Relaxed structures from a DFT study of the aqueous cleavage of the Si-H bond of SiH3-H by HF2⁻; 3 further explicit waters

They can include metastable forms and fragments. Learned potentials proposed many of the starting structures.

The reactants' complex (2 F, 11 H, 3 O and 1 Si atoms, charge -1, singlet), relaxed in B3LYP-D4 in a continuum of water:
17
pbc="F F F"
Si -0.428 -2.158 1.048
H -1.082 -3.491 1.073
F -2.162 1.368 -1.373
F -0.471 0.533 -2.662
O 1.78 0.088 -1.364
O 1.369 1.041 1.168
O -1.336 1.786 1.201
H -1.02 -1.341 -0.038
H 1.024 -2.334 0.806
H -0.638 -1.487 2.353
H -1.339 0.958 -2.004
H 1.905 -0.873 -1.332
H 0.934 0.221 -1.864
H 1.939 1.819 1.262
H 1.548 0.703 0.253
H -0.386 1.533 1.194
H -1.638 1.633 0.28

The products' complex (2 F, 11 H, 3 O and 1 Si atoms, charge -1, singlet), relaxed in B3LYP-D4 in a continuum of water:
17
pbc="F F F"
Si -1.707 -1.838 0.471
H 0.492 -0.297 -2.061
F -2.775 -3.088 -0.12
F -0.574 -0.511 1.1
O -0.504 2.009 0.181
O 2.196 2.038 -0.361
O 2.155 -0.579 0.728
H -0.512 -2.504 -0.107
H -2.416 -0.785 -0.301
H -2.087 -2.097 1.884
H -0.593 1.097 0.545
H -0.754 2.597 0.909
H 2.274 0.308 0.325
H 2.299 2.023 -1.324
H 1.221 2.11 -0.211
H 1.189 -0.631 0.88
H 0.098 0.148 -2.537

An intermediate (2 F, 11 H, 3 O and 1 Si atoms, charge -1, singlet), relaxed in B3LYP-D4 in a continuum of water:
17
pbc="F F F"
Si -0.543 -0.329 -1.825
H -0.815 -1.877 -1.762
F -0.191 1.54 -1.838
F -1.163 3.207 1.854
O 0.598 2.111 0.607
O 0.048 -2.608 0.661
O 1.151 -0.303 1.76
H -1.044 -0.184 -3.221
H 0.92 -0.499 -1.591
H -1.465 -0.043 -0.687
H -0.432 2.735 1.325
H 0.798 1.221 0.999
H 0.312 1.936 -0.329
H -0.722 -2.893 1.177
H -0.308 -2.435 -0.238
H 2.106 -0.469 1.75
H 0.75 -1.111 1.357
